Relaxed structures: Fm-3m Au(111) on P63/mmc BN(0001)

3 cells of Au(111) on 4 of BN(0001), with [11-2] along [11-20]; the film is strained by −0.6% and −0.6% in the plane and +0.9% along its normal. The learned potential PET-MAD placed the film on the substrate, for up to three pairs of terminations. DFT then relaxed up to 6 Å on each side of the interface, with the rest of the substrate held and the rest of the film rigid, and the same atoms of each slab alone.

The strained slab of Fm-3m Au(111) alone (Au15), relaxed in r2SCAN+rVV10:
15
Lattice="5.0046 0 0 -2.5023 4.3341 0 0 0 23.04" pbc="T T F"
Au 2.484 1.404 6.756
Au -0.019 2.849 6.756
Au 2.484 4.293 6.756
Au 4.165 1.423 9.166
Au 1.663 2.868 9.166
Au -0.84 4.312 9.166
Au 3.346 0.001 11.524
Au 0.843 1.446 11.524
Au -1.659 2.89 11.524
Au 2.513 1.441 13.919
Au 0.011 2.885 13.919
Au -2.491 4.33 13.919
Au -0.821 1.441 16.372
Au 1.681 2.886 16.372
Au -0.821 4.331 16.372
